Relaxed surfaces of TaNb2W2 (I4/mmm)

Miller indices refer to the conventional cell with roughly a = 3.2 Å, c = 16.2 Å. A slab's termination, or an adsorbate's site, needn't be the most stable one. Unless it was free, the lattice is the bulk crystal's, which may come from another functional.

A (105) slab (12 Nb, 6 Ta and 12 W atoms), relaxed in r2SCAN:
30
Lattice="3.2383 0 0 -1.6191 11.4647 0 0 0 26.4411" pbc="T T F"
Nb -0.001 2.191 7.462
Nb 1.62 4.702 7.517
W 1.619 0.009 7.604
W 0.001 6.872 7.559
Ta 1.62 9.135 7.582
Nb 1.619 2.343 9.77
W 0 4.6 9.75
Ta 1.619 6.865 9.804
W 0.001 9.16 9.79
Nb 1.62 11.452 9.765
Nb 1.62 0.068 12.115
W 0 2.319 12.064
Ta 1.619 4.588 12.072
W 0 6.877 12.09
Nb 1.619 9.152 12.054
Nb 1.619 6.854 14.326
W 0 0.046 14.351
Ta 1.619 2.335 14.369
W 0 4.603 14.377
Nb 0 9.235 14.387
Ta 1.619 0.058 16.637
W 0 2.323 16.691
Nb 1.619 4.58 16.671
Nb -0.001 6.936 16.676
W 1.618 9.227 16.651
W 1.619 6.913 18.837
W -0.001 0.051 18.882
Nb 1.618 2.221 18.925
Ta -0.001 9.252 18.859
Nb 0.001 4.732 18.98

A (110) slab (12 Nb, 6 Ta and 12 W atoms), relaxed in r2SCAN:
30
Lattice="4.5796 0 0 -2.2898 8.1179 0 0 0 26.349" pbc="T T F"
Nb 0 3.135 7.45
Nb 2.29 4.983 7.45
Ta 0 0 7.539
W 2.29 1.608 7.533
W 0 6.51 7.533
W 0 1.631 9.735
Nb 2.29 3.209 9.712
Nb 0 4.909 9.712
W 2.29 6.487 9.735
Ta 2.29 0 9.761
Ta 0 0 12.041
W 2.29 1.631 12.031
Nb 0 3.199 12.025
Nb 2.29 4.919 12.025
W 0 6.487 12.031
Ta 2.29 0 14.308
W 0 1.631 14.318
Nb 2.29 3.199 14.324
Nb 0 4.919 14.324
W 2.29 6.487 14.318
Ta 0 0 16.588
W 2.29 1.631 16.614
Nb 0 3.209 16.637
Nb 2.29 4.909 16.637
W 0 6.487 16.614
Ta 2.29 0 18.81
W 0 1.608 18.816
W 2.29 6.51 18.816
Nb 2.29 3.135 18.899
Nb 0 4.983 18.899

A (001) slab (4 Nb, 2 Ta and 4 W atoms), relaxed in r2SCAN:
10
Lattice="3.2383 0 0 0 3.2383 0 0 0 29.4039" pbc="T T F"
Nb 0 0 7.555
W 1.619 1.619 8.984
Ta 0 0 10.648
W 1.619 1.619 12.269
Nb 0 0 13.831
Nb 1.619 1.619 15.573
W 0 0 17.135
Ta 1.619 1.619 18.756
W 0 0 20.42
Nb 1.619 1.619 21.848

A (107) slab (12 Nb, 6 Ta and 12 W atoms), relaxed in r2SCAN:
30
Lattice="3.2383 0 0 -1.6191 13.9412 0 0 0 25.7486" pbc="T T F"
Nb -0.003 7.773 7.602
W 1.617 9.837 7.889
Ta -0.003 12.068 8.249
W -0.002 0.369 8.636
Nb 1.617 2.551 8.847
Nb -0.002 4.913 9.269
W 1.618 7.201 9.653
Ta -0.001 9.444 10.119
W 1.618 11.702 10.447
Nb 1.618 0.012 10.779
Nb 0 2.347 11.167
W 1.619 4.56 11.498
Ta -0.001 6.797 11.945
W 1.619 9.052 12.347
Nb 0 11.306 12.665
Nb 1.619 13.645 13.084
W 1.62 1.958 13.401
Ta 0.001 4.213 13.804
W 1.619 6.45 14.251
Nb 0 8.663 14.581
Nb 1.62 10.998 14.97
W 0.001 13.249 15.302
Ta 0.001 1.566 15.629
W 1.621 3.809 16.095
Nb 0.002 6.097 16.48
Nb 1.621 8.459 16.902
W 0.002 10.64 17.113
Ta 1.622 12.884 17.5
W 1.621 1.173 17.86
Nb 0.003 3.237 18.146

A (215) slab (16 Nb, 8 Ta and 16 W atoms), relaxed in r2SCAN:
40
Lattice="7.241 0 0 -3.6205 8.8886 0 0 0 24.2024" pbc="T T F"
Nb 3.543 5.996 7.54
Ta 4.242 0.562 7.65
Nb 1.35 3.925 7.589
W -0.805 2.241 7.687
W -1.518 7.654 7.693
Nb -1.462 4.676 8.737
Nb 0.739 6.549 8.724
Ta 1.455 1.174 8.833
W 3.61 2.962 8.79
W 2.893 8.294 8.771
Ta 5.78 1.763 10.142
W 0.71 3.545 10.085
Nb 2.881 5.275 10.085
Nb -2.176 7.126 10.082
W 0.003 8.878 10.129
W 5.063 4.139 11.414
Nb 2.166 7.733 11.441
W 0.72 0.573 11.475
Ta 2.892 2.358 11.461
Nb -0.012 5.861 11.454
Ta 0.004 2.951 12.741
W 2.176 4.736 12.728
Nb -0.712 8.337 12.748
W 5.075 1.17 12.788
Nb 4.351 6.464 12.762
Nb 0.015 0.034 14.117
W 2.187 1.764 14.117
Ta 4.357 3.546 14.06
W -0.728 5.32 14.074
Nb 1.452 7.072 14.12
W -0.714 2.347 15.412
Ta 1.441 4.135 15.369
W 3.624 5.903 15.431
Nb 4.359 0.633 15.465
Nb -1.463 7.649 15.478
W 3.701 3.068 16.516
W 0.794 6.543 16.51
Nb 1.546 1.383 16.614
Ta -1.346 4.747 16.553
Nb 2.974 8.201 16.663

A (112) slab (12 Nb, 6 Ta and 12 W atoms), relaxed in r2SCAN:
30
Lattice="4.5796 0 0 0 8.4346 0 0 0 27.6527" pbc="T T F"
Nb 0 4.371 7.63
W 2.29 5.807 8.018
Ta 0 7.264 8.416
W 2.29 0.377 8.832
Nb 0 1.834 9.162
Nb 2.29 3.513 9.54
W 0 5.041 10.093
Ta 2.29 6.596 10.556
W 0 8.167 10.978
Nb 2.29 1.246 11.379
Nb 0 2.883 11.845
W 2.29 4.388 12.267
Ta 0 5.956 12.752
W 2.29 7.522 13.181
Nb 0 0.593 13.597
Nb 2.29 2.247 14.056
W 0 3.752 14.472
Ta 2.29 5.319 14.901
W 0 6.886 15.386
Nb 2.29 8.391 15.808
Nb 0 1.594 16.273
W 2.29 3.107 16.674
Ta 0 4.678 17.097
W 2.29 6.234 17.56
Nb 0 7.762 18.113
Nb 2.29 1.006 18.491
W 0 2.463 18.821
Ta 2.29 4.01 19.236
W 0 5.468 19.635
Nb 2.29 6.903 20.023

A (106) slab (20 Nb, 10 Ta and 20 W atoms), relaxed in r2SCAN:
50
Lattice="3.2383 0 0 0 25.3201 0 0 0 24.9915" pbc="T T F"
Nb 0 8.626 7.503
W 1.619 10.708 7.671
Ta 0 12.969 7.902
W 1.619 15.244 8.162
Nb 0 17.428 8.272
Nb 1.619 19.874 8.574
W 0 22.001 8.814
Ta 1.619 24.206 8.995
W 0 1.177 9.193
Nb 1.619 3.381 9.178
Nb 0 5.815 9.387
W 1.619 8.166 9.581
Ta 0 10.448 9.911
W 1.619 12.724 10.115
Nb 0 14.992 10.324
Nb 1.619 17.342 10.589
W 0 19.58 10.813
Ta 1.619 21.806 11.081
W 0 24.063 11.219
Nb 1.619 1.022 11.327
Nb 0 3.379 11.473
W 1.619 5.636 11.584
Ta 0 7.914 11.871
W 1.619 10.185 12.16
Nb 0 12.454 12.349
Nb 1.619 14.815 12.642
W 0 17.084 12.831
Ta 1.619 19.355 13.121
W 0 21.633 13.407
Nb 1.619 23.89 13.519
Nb 0 0.927 13.664
W 1.619 3.206 13.773
Ta 0 5.463 13.911
W 1.619 7.689 14.178
Nb 0 9.927 14.402
Nb 1.619 12.277 14.668
W 0 14.545 14.876
Ta 1.619 16.821 15.08
W 0 19.103 15.411
Nb 1.619 21.454 15.605
W 1.619 0.772 15.799
Nb 0 23.888 15.813
Ta 0 3.063 15.996
W 1.619 5.268 16.178
Nb 0 7.395 16.417
Nb 1.619 9.842 16.719
W 0 12.025 16.829
Ta 1.619 14.3 17.089
W 0 16.561 17.32
Nb 1.619 18.643 17.489

A (3 1 10) slab (24 Nb, 12 Ta and 24 W atoms), relaxed in r2SCAN:
60
Lattice="9.5977 0 0 0 10.2403 0 0 0 24.4853" pbc="T T F"
Nb 2.577 10.144 7.584
Ta 8.455 3.988 7.689
W 6.594 6.077 7.727
Nb 4.775 8.088 7.657
W 0.762 1.982 7.751
Nb 4.256 5.052 8.301
Nb 2.154 7.138 8.282
Ta 7.944 0.98 8.414
W 6.068 3.024 8.409
W 0.334 9.184 8.416
Nb 1.617 4.124 9.135
Nb 3.645 2.027 9.152
W 9.334 6.148 9.17
Ta 7.422 8.222 9.221
W 5.492 10.234 9.194
Nb 1.068 1.029 10.09
W 8.753 3.07 10.116
Ta 6.856 5.123 10.132
W 4.941 7.159 10.076
Nb 3.066 9.206 10.088
W 4.4 4.081 10.897
Nb 2.521 6.117 10.916
Nb 0.526 8.168 10.911
Ta 6.302 2.031 10.956
W 8.229 10.235 10.964
W 3.868 1.022 11.775
Nb 1.995 3.063 11.817
Nb 9.581 5.115 11.783
W 7.707 7.171 11.835
Ta 5.784 9.208 11.819
W 3.294 8.189 12.65
Nb 1.42 0.006 12.703
Nb 9.006 2.057 12.668
W 7.132 4.099 12.71
Ta 5.217 6.152 12.666
Ta 4.699 3.089 13.529
W 2.772 5.125 13.521
W 6.601 1.039 13.588
Nb 0.877 7.193 13.574
Nb 8.48 9.244 13.569
W 2.248 2.05 14.37
Nb 0.335 4.092 14.395
Nb 7.935 6.154 14.397
W 6.06 8.201 14.409
Ta 4.145 10.237 14.353
Nb 7.356 3.093 15.333
W 5.509 5.126 15.292
Ta 3.579 7.139 15.264
W 1.667 9.212 15.315
Nb 9.384 0.996 15.35
W 4.933 2.096 16.076
Ta 3.057 4.14 16.071
W 1.069 6.177 16.069
Nb 6.745 0.068 16.185
Nb 8.847 8.222 16.204
W 0.641 3.138 16.735
Ta 2.546 1.132 16.796
Nb 6.226 7.272 16.828
W 4.407 9.284 16.758
Nb 8.424 5.216 16.901

A (325) slab (24 Nb, 12 Ta and 24 W atoms), relaxed in r2SCAN:
60
Lattice="8.4346 0 0 0.6216 11.6592 0 0 0 24.4508" pbc="T T F"
Nb 5.543 9.136 7.612
Nb 3.744 11.541 7.608
W 1.643 2.207 7.732
Ta 8.468 4.479 7.688
W 7.001 6.837 7.699
Nb 4.777 1.952 8.309
Nb 3.078 4.329 8.285
W 1.552 6.617 8.382
Ta 8.485 8.976 8.39
W 6.915 11.276 8.394
Nb 4.743 6.469 9.13
Nb 3.068 8.825 9.102
Ta 7.795 1.826 9.208
W 6.221 4.145 9.188
W 1.569 11.176 9.17
Nb 2.471 1.686 10.084
W 0.94 4.014 10.103
Ta 7.819 6.336 10.115
W 6.262 8.662 10.068
Nb 4.729 10.991 10.062
W 5.625 1.495 10.9
Nb 4.132 3.831 10.922
Nb 2.484 6.166 10.893
W 0.963 8.498 10.922
Ta 7.831 10.826 10.93
W 0.326 1.322 11.814
Ta 7.189 3.647 11.803
W 5.624 5.983 11.763
Nb 4.114 8.298 11.787
Nb 2.46 10.644 11.775
Ta 7.194 8.178 12.648
W 5.623 10.503 12.636
Nb 3.488 1.181 12.676
Nb 1.835 3.527 12.664
W 0.324 5.842 12.688
Ta 6.551 0.999 13.521
W 4.985 3.327 13.528
Nb 1.816 7.994 13.529
Nb 3.464 5.659 13.557
W 8.758 10.33 13.551
Ta 6.564 5.489 14.335
W 5.008 7.811 14.348
Nb 1.219 0.834 14.389
W 8.121 3.163 14.382
Nb 3.477 10.139 14.367
Ta 6.588 9.999 15.243
W 4.379 0.649 15.281
Nb 2.88 3 15.349
Nb 1.205 5.356 15.321
W 8.162 7.68 15.262
W 7.468 0.549 16.057
Ta 5.897 2.849 16.06
W 4.396 5.208 16.069
Nb 1.171 9.873 16.142
Nb 2.871 7.496 16.166
W 4.305 9.618 16.719
Nb 2.204 0.284 16.843
Nb 0.405 2.689 16.838
W 7.382 4.988 16.752
Ta 5.915 7.346 16.763

A (310) slab (22 Nb, 11 Ta and 22 W atoms), relaxed in r2SCAN:
55
Lattice="9.5977 0 0 4.1347 8.6614 0 0 0 25.1403" pbc="T T F"
Ta 9.576 0.034 7.648
Nb 2.622 1.686 7.587
Nb 11.081 7.022 7.587
W 5.547 3.428 7.69
W 8.249 5.132 7.69
Nb 3.167 4.277 8.39
Nb 8.509 7.646 8.39
W 7.177 0.795 8.489
W 9.923 2.527 8.489
Ta 5.831 5.972 8.498
Nb 4.71 1.72 9.46
Ta 7.43 3.436 9.547
Nb 10.151 5.152 9.46
W 3.326 6.915 9.463
W 6.059 8.639 9.463
Nb 2.179 2.55 10.505
W 4.949 4.313 10.516
W 7.709 6.053 10.516
Nb 10.492 7.793 10.505
Ta 9.063 0.848 10.555
Nb 2.542 5.208 11.541
Nb 7.937 8.611 11.541
W 6.58 1.704 11.57
W 9.36 3.457 11.57
Ta 5.232 6.922 11.557
W 1.372 0.866 12.57
Nb 4.154 2.62 12.57
Ta 6.866 4.331 12.57
Nb 9.579 6.042 12.57
W 12.36 7.796 12.57
Nb 5.795 0.05 13.6
Ta 8.501 1.739 13.584
Nb 11.191 3.453 13.6
W 4.373 5.204 13.57
W 7.152 6.957 13.57
Nb 3.24 0.868 14.636
W 6.024 2.608 14.624
W 8.784 4.349 14.624
Nb 11.553 6.111 14.636
Ta 4.669 7.814 14.585
Ta 6.302 5.225 15.594
W 7.673 0.023 15.677
W 10.406 1.747 15.677
Nb 3.581 3.509 15.681
Nb 9.023 6.941 15.681
Ta 7.902 2.689 16.642
Nb 5.224 1.015 16.75
Nb 10.566 4.385 16.75
W 3.809 6.135 16.651
W 6.555 7.867 16.651
W 5.483 3.53 17.45
W 8.185 5.233 17.45
Ta 4.156 8.628 17.492
Nb 2.651 1.64 17.553
Nb 11.11 6.976 17.553

A (217) slab (18 Nb, 9 Ta and 18 W atoms), relaxed in r2SCAN:
45
Lattice="7.241 0 0 0.7241 9.5703 0 0 0 25.6527" pbc="T T F"
Nb 1.3 7.958 7.655
W 6.44 6.357 7.908
Ta 4.246 4.62 8.117
Nb 7.161 1.108 8.404
W 2.107 2.796 8.404
Nb 5.726 8.784 8.6
W 3.582 7.091 8.937
Ta 1.442 5.376 9.191
W 6.515 3.616 9.359
Nb 4.368 1.903 9.567
Nb 2.163 0.02 9.782
W 0.694 7.893 10.14
Ta 5.774 6.149 10.42
W 3.619 4.379 10.642
Nb 1.44 2.64 10.829
Nb 6.502 0.81 11.086
W 5.055 8.679 11.308
Ta 2.88 6.918 11.629
W 0.716 5.139 11.882
Nb 5.785 3.422 12.078
Nb 3.613 1.572 12.34
W 2.178 9.431 12.546
Ta 7.241 7.67 12.826
W 5.063 5.909 13.107
Nb 2.904 4.198 13.313
Nb 0.731 2.347 13.575
W 5.801 0.63 13.771
Ta 4.361 8.422 14.024
W 2.186 6.662 14.345
Nb 7.256 4.96 14.567
Nb 5.077 3.13 14.823
W 2.898 1.39 15.011
Ta 1.467 9.191 15.233
W 6.547 7.447 15.512
Nb 4.354 5.75 15.87
Nb 2.149 3.867 16.085
W 7.243 2.154 16.294
Ta 5.075 0.394 16.462
W 3.659 8.249 16.715
Nb 1.515 6.556 17.053
W 4.41 2.974 17.249
Nb 6.596 4.662 17.249
Ta 2.271 1.15 17.536
W 0.801 8.984 17.745
Nb 5.941 7.382 17.998

A (111) slab (20 Nb, 10 Ta and 20 W atoms), relaxed in r2SCAN:
50
Lattice="4.5796 0 0 -2.2898 16.3964 0 0 0 25.995" pbc="T T F"
Nb 0 13.179 7.592
W 2.29 14.654 7.802
Ta 0 16.161 8.006
W 0 1.378 8.222
Nb 2.29 2.874 8.341
Nb 0 4.638 8.585
W 2.29 6.134 8.879
Ta 0 7.714 9.105
W 2.29 9.285 9.313
Nb 0 10.823 9.455
Nb 2.29 12.574 9.614
W 0 14.164 9.945
Ta 2.29 15.78 10.201
W 2.29 1.004 10.405
Nb 0 2.564 10.606
Nb 2.29 4.245 10.832
W 0 5.803 11.063
Ta 2.29 7.411 11.32
W 0 9.021 11.523
Nb 2.29 10.58 11.723
Nb 0 12.264 11.975
W 2.29 13.812 12.192
Ta 0 15.447 12.437
W 0 0.662 12.672
Nb 2.29 2.203 12.879
Nb 0 3.917 13.116
W 2.29 5.458 13.323
Ta 0 7.069 13.558
W 2.29 8.704 13.803
Nb 0 10.252 14.02
Nb 2.29 11.936 14.272
W 0 13.495 14.472
Ta 2.29 15.105 14.674
W 2.29 0.317 14.932
Nb 0 1.875 15.163
Nb 2.29 3.556 15.389
W 0 5.115 15.59
Ta 2.29 6.736 15.794
W 0 8.352 16.05
Nb 2.29 9.942 16.381
Nb 0 11.693 16.54
W 2.29 13.231 16.682
Ta 0 14.802 16.89
W 2.29 16.382 17.116
Nb 2.29 1.482 17.41
Nb 0 3.246 17.654
W 2.29 4.742 17.773
Ta 0 6.355 17.989
W 2.29 7.862 18.193
Nb 0 9.337 18.403
